Relaxed structures: Zn0.5Cd0.5Te/MgTe on Zn0.5Cd0.5Te(001)

Each layer is strained to the substrate's lattice, and an alloy is one quasirandom cell.

A superlattice of the two layers (Cd12Mg24Te48Zn12), relaxed in r2SCAN:
96
Lattice="8.9194 0 0 0 8.9194 0 0 0 38.7853" pbc="T T T"
Zn 0.029 0.034 0.789
Cd 4.434 0.017 0.809
Cd 4.426 4.44 0.817
Cd 0.026 4.452 0.794
Te 6.805 0.088 2.34
Te 2.115 0 2.423
Te 6.692 4.363 2.472
Te 2.219 4.47 2.558
Zn 2.186 2.193 3.947
Zn 6.733 2.182 3.951
Zn 2.18 6.736 3.968
Cd 6.727 6.727 3.995
Te 4.456 2.121 5.358
Te 0.005 2.226 5.478
Te 4.337 6.801 5.491
Te 0.116 6.69 5.612
Zn 0.039 0.044 7.006
Zn 4.411 0.05 6.997
Zn 0.047 4.413 7.011
Cd 4.419 4.417 7.007
Te 6.685 0.008 8.392
Te 2.224 0.111 8.524
Te 6.804 4.462 8.517
Te 2.118 4.345 8.645
Zn 2.18 2.181 10.17
Cd 6.731 2.187 10.17
Cd 2.187 6.729 10.159
Cd 6.745 6.743 10.162
Te 4.346 2.22 11.67
Te 0.109 2.109 11.812
Te 4.465 6.686 11.796
Te 0.007 6.815 11.94
Cd 4.423 0.039 13.442
Cd 0.042 4.421 13.426
Cd 4.407 4.408 13.431
Zn 0.054 0.047 13.479
Te 6.787 0.115 14.977
Te 2.147 0.008 15.113
Te 6.685 4.334 15.064
Te 2.225 4.458 15.197
Zn 2.217 2.209 16.625
Zn 6.708 2.195 16.603
Zn 2.21 6.715 16.609
Cd 6.704 6.71 16.572
Te 4.469 2.205 18.07
Te 8.914 2.22 18.108
Te 0.092 6.693 18.192
Te 4.364 6.705 18.151
Mg 4.445 4.434 19.744
Mg 0.014 0.021 19.802
Mg 4.445 0.019 19.784
Mg 0.013 4.433 19.787
Te 6.684 0.001 21.422
Te 2.242 4.44 21.435
Te 6.677 4.455 21.401
Te 2.234 0.016 21.456
Mg 2.233 2.233 23.107
Mg 6.685 2.234 23.073
Mg 2.233 6.683 23.073
Mg 6.686 6.683 23.065
Te 4.469 2.231 24.741
Te 8.909 2.231 24.734
Te 4.462 6.687 24.726
Te 8.916 6.687 24.72
Mg 4.462 4.463 26.384
Mg 8.917 4.463 26.381
Mg 4.462 8.915 26.382
Mg 8.917 8.915 26.379
Te 2.23 0 28.032
Te 6.689 -0.001 28.035
Te 2.229 4.46 28.03
Te 6.689 4.46 28.033
Mg 2.233 2.232 29.685
Mg 6.686 2.232 29.685
Mg 2.233 6.688 29.683
Mg 6.686 6.688 29.683
Te -0.001 2.234 31.331
Te 4.46 2.241 31.345
Te 4.461 6.68 31.34
Te 8.918 6.687 31.325
Mg 4.464 4.464 33.017
Mg 8.917 4.464 32.983
Mg 4.464 8.917 32.98
Mg 8.916 8.917 32.971
Te 2.226 8.907 34.613
Te 6.695 8.915 34.629
Te 2.212 4.475 34.65
Te 6.71 4.467 34.666
Mg 2.207 2.216 36.257
Mg 6.72 2.215 36.292
Mg 2.203 6.709 36.307
Mg 6.719 6.708 36.314
Te 4.445 2.234 37.864
Te 4.458 6.684 37.907
Te 0.023 2.136 37.961
Te 0.005 6.802 38.007
